Relaxed point defects in Be3N2 (P63/mmc)

Each is one defect in a periodic cell, named by the atoms that it adds and removes. Nearby atoms may have rearranged, and its site needn't be the most stable one. Unless it was free, the lattice is the bulk crystal's, which may come from another functional.

One interstitial H atom (Be42HN28, net moment 1 μB), relaxed in r2SCAN with the lattice free:
71
Lattice="5.6827 4.9213 0.0001 1.4207 -7.382 0 -0.0001 0 -9.7439" pbc="T T T"
N 2.867 -4.907 -9.662
N 5.661 0.015 -9.663
N 5.684 4.895 -9.662
Be 1.422 -5.741 -8.962
Be 2.842 -3.26 -8.973
Be 5.664 -3.285 -8.978
Be 1.44 -0.828 -8.973
Be 4.247 -0.83 -8.973
Be 2.858 1.626 -8.978
Be 5.69 1.662 -8.978
Be 2.846 -4.918 -7.391
Be 0.002 -0.003 -7.39
Be 5.681 0.003 -7.39
N 1.422 -5.741 -7.296
N 2.843 -3.277 -7.301
N 5.681 -3.282 -7.304
Be 1.423 -2.46 -7.262
Be 4.264 -2.459 -7.262
N 1.424 -0.821 -7.301
N 4.261 -0.82 -7.301
Be 2.842 0.001 -7.262
N 2.846 1.64 -7.304
N 5.684 1.645 -7.304
Be 4.264 2.462 -7.295
Be 1.422 -5.74 -5.633
Be 2.852 -3.292 -5.636
Be 5.703 -3.281 -5.641
Be 1.408 -0.821 -5.636
Be 4.27 -0.806 -5.636
Be 5.674 1.626 -5.641
Be 2.835 1.659 -5.641
N 1.421 -2.461 -4.891
N 4.266 -2.46 -4.891
N 2.843 0.003 -4.891
N 4.264 2.462 -4.878
N 2.848 -4.917 -4.836
N 0.002 -0.005 -4.835
N 5.679 0.004 -4.835
Be 1.423 -4.073 -4.127
Be 4.291 -4.084 -4.107
Be 5.661 -1.652 -4.127
Be 2.843 -1.639 -4.11
Be 1.445 0.808 -4.127
Be 4.236 0.837 -4.107
Be 5.684 3.25 -4.107
Be 2.852 -4.916 -2.562
Be 5.676 0.007 -2.562
Be 5.683 4.913 -2.562
N 1.423 -4.083 -2.46
N 5.669 -1.647 -2.46
N 1.437 0.812 -2.46
N 4.263 -4.102 -2.431
Be 4.255 -2.465 -2.387
Be 1.422 -2.45 -2.387
N 2.843 -1.639 -2.437
Be 2.852 -0.003 -2.387
N 4.265 0.822 -2.431
Be 4.264 2.462 -2.385
N 5.683 3.283 -2.431
H 1.422 -5.74 -1.333
Be 1.425 -4.134 -0.765
Be 4.247 -4.11 -0.75
Be 2.843 -1.639 -0.761
Be 5.713 -1.62 -0.765
Be 1.392 0.836 -0.765
Be 4.281 0.811 -0.75
Be 5.684 3.302 -0.75
N 1.427 -2.462 -0.018
N 4.263 -2.455 -0.018
N 2.839 -0.001 -0.018
N 4.264 2.462 -0.011
